Relaxed structures: Fm-3m KCl(100) on R-3 Ba2BiSbO6(01-12)

2 cells of KCl(100) on 1 of Ba2BiSbO6(01-12), with [010] along [01-1-1]; the film is strained by −2.8% and −3.6% in the plane and +0.8% along its normal. The learned potential PET-MAD placed the film on the substrate, for up to three pairs of terminations. DFT then relaxed up to 6 Å on each side of the interface, with the rest of the substrate held and the rest of the film rigid, and the same atoms of each slab alone.

The interface (10 Ba, 5 Bi, 12 Cl, 12 K, 30 O and 5 Sb atoms), relaxed in r2SCAN+rVV10:
74
Lattice="6.0145 0 0 0 6.0659 0 0 0 51.84" pbc="T T F"
O 2.839 2.668 6.504
Ba 2.831 0.134 6.678
Sb 2.83 3.022 8.385
O 1.449 4.496 8.36
O 4.176 4.534 8.363
Bi 5.836 6.042 8.405
O 1.477 1.519 8.711
O 4.206 1.537 8.711
Ba 5.83 3.008 10.395
O 2.843 3.269 10.379
O 5.852 5.77 10.545
Ba 2.814 6.026 10.526
O 4.312 1.25 12.41
O 1.102 1.538 12.381
Sb 5.859 0 12.598
Bi 2.852 3.033 12.598
O 4.602 4.528 12.815
O 1.392 4.816 12.786
O 5.863 0.288 14.575
Ba 2.887 0 14.727
Ba 5.876 3.033 14.74
O 2.9 2.745 14.892
O 1.357 4.283 16.681
O 4.161 4.571 16.652
Bi 5.911 0 16.869
Sb 2.904 3.033 16.869
O 1.647 1.495 17.086
O 4.451 1.783 17.057
O 2.907 3.321 18.846
Ba 2.92 0 19.011
Ba 5.946 3.033 18.998
O 5.959 5.778 19.163
O 1.205 1.538 20.923
O 4.415 1.25 20.952
Sb 5.963 0 21.14
Bi 2.955 3.033 21.14
O 1.496 4.816 21.328
O 4.706 4.528 21.357
Ba 2.996 0.037 23.23
O 5.967 0.286 23.162
Ba 5.989 3.044 23.298
O 2.958 2.788 23.372
O 1.566 4.502 25.03
O 4.353 4.524 25.05
Bi 6 6.062 25.31
Sb 2.971 3.084 25.367
O 1.595 1.618 25.466
O 4.384 1.66 25.455
Ba 3.026 0.049 27.234
O 2.958 3.419 27.277
K 5.936 2.865 27.386
Cl 0.088 5.682 28.475
K 2.563 3.903 29.978
Cl 3.174 0.996 30.063
Cl 0.189 2.394 32.629
K 0.046 5.43 32.6
Cl 3.066 4.949 32.903
K 3.19 1.939 32.953
K 0.113 2.233 35.944
Cl 3.12 2.233 35.944
Cl 0.113 5.266 35.944
K 3.12 5.266 35.944
Cl 0.113 2.233 39.088
K 3.12 2.233 39.088
K 0.113 5.266 39.088
Cl 3.12 5.266 39.088
K 0.122 2.239 42.231
Cl 3.128 2.239 42.232
Cl 0.121 5.271 42.232
K 3.129 5.272 42.231
K 3.123 2.237 45.349
K 0.116 5.27 45.349
Cl 0.116 2.238 45.373
Cl 3.123 5.271 45.373

The strained slab of Fm-3m KCl(100) alone (12 Cl and 12 K atoms), relaxed in r2SCAN+rVV10:
24
Lattice="6.0145 0 0 0 6.0659 0 0 0 28.8" pbc="T T F"
Cl 0.123 5.378 6.54
K 0.129 2.349 6.571
Cl 3.134 2.345 6.555
K 3.131 5.375 6.581
Cl 0.115 2.338 9.688
K 3.123 2.337 9.685
K 0.123 5.368 9.685
Cl 3.128 5.369 9.691
K 0.112 2.329 12.831
Cl 3.119 2.329 12.831
Cl 0.112 5.362 12.831
K 3.119 5.362 12.831
Cl 0.112 2.329 15.975
K 3.119 2.329 15.975
K 0.112 5.362 15.975
Cl 3.119 5.362 15.975
K 0.121 2.336 19.118
Cl 3.127 2.335 19.118
Cl 0.12 5.368 19.118
K 3.128 5.369 19.118
K 3.122 2.334 22.235
K 0.115 5.367 22.235
Cl 0.115 2.334 22.26
Cl 3.123 5.367 22.26

The interface (10 Ba, 5 Bi, 12 Cl, 12 K, 30 O and 5 Sb atoms), relaxed in r2SCAN+rVV10:
74
Lattice="6.0145 0 0 0 6.0659 0 0 0 51.84" pbc="T T F"
O 3.022 2.835 6.57
Ba 5.654 2.922 6.75
O 1.27 4.339 8.383
Sb 2.796 3.008 8.462
O 4.297 4.401 8.523
Bi 5.813 6.025 8.476
O 1.352 1.627 8.72
O 4.296 1.657 8.826
O 2.744 3.295 10.45
Ba 2.797 6.058 10.489
Ba 5.823 3.034 10.588
O 5.887 5.795 10.618
O 4.312 1.25 12.483
O 1.102 1.538 12.454
Sb 5.859 0 12.671
Bi 2.852 3.033 12.671
O 4.602 4.528 12.888
O 1.392 4.816 12.859
O 5.863 0.288 14.648
Ba 2.887 0 14.8
Ba 5.876 3.033 14.813
O 2.9 2.745 14.964
O 4.161 4.571 16.724
O 1.357 4.283 16.753
Bi 5.911 0 16.942
Sb 2.904 3.033 16.942
O 4.451 1.783 17.13
O 1.647 1.495 17.159
O 2.907 3.321 18.919
Ba 2.92 0 19.084
Ba 5.946 3.033 19.07
O 5.959 5.778 19.235
O 4.415 1.25 21.024
O 1.205 1.538 20.995
Sb 5.963 0 21.212
Bi 2.955 3.033 21.212
O 4.706 4.528 21.429
O 1.496 4.816 21.4
O 5.939 0.249 23.282
Ba 5.996 3.036 23.282
Ba 3.009 0.007 23.396
O 3.068 2.782 23.425
O 1.516 4.408 25.069
O 4.447 4.437 25.152
O 1.528 1.653 25.336
Bi 0.002 0.046 25.414
Sb 3.001 3.058 25.408
O 4.51 1.71 25.521
Ba 0.075 3.151 27.093
O 2.832 3.229 27.318
K 3.955 1.597 29.346
Cl 1.009 1.498 29.643
K 1.943 4.572 29.606
Cl 4.904 4.653 29.656
Cl 4.288 1.589 32.624
K 1.288 1.566 32.707
Cl 1.548 4.598 32.721
K 4.553 4.621 32.713
Cl 1.411 1.565 35.834
K 4.418 1.565 35.834
K 1.411 4.598 35.834
Cl 4.418 4.598 35.834
K 1.411 1.565 38.978
Cl 4.418 1.565 38.978
Cl 1.411 4.598 38.978
K 4.418 4.598 38.978
Cl 1.419 1.571 42.122
K 4.428 1.572 42.121
K 1.42 4.605 42.121
Cl 4.426 4.604 42.122
K 1.415 1.57 45.239
K 4.422 4.603 45.239
Cl 4.422 1.571 45.263
Cl 1.415 4.604 45.263
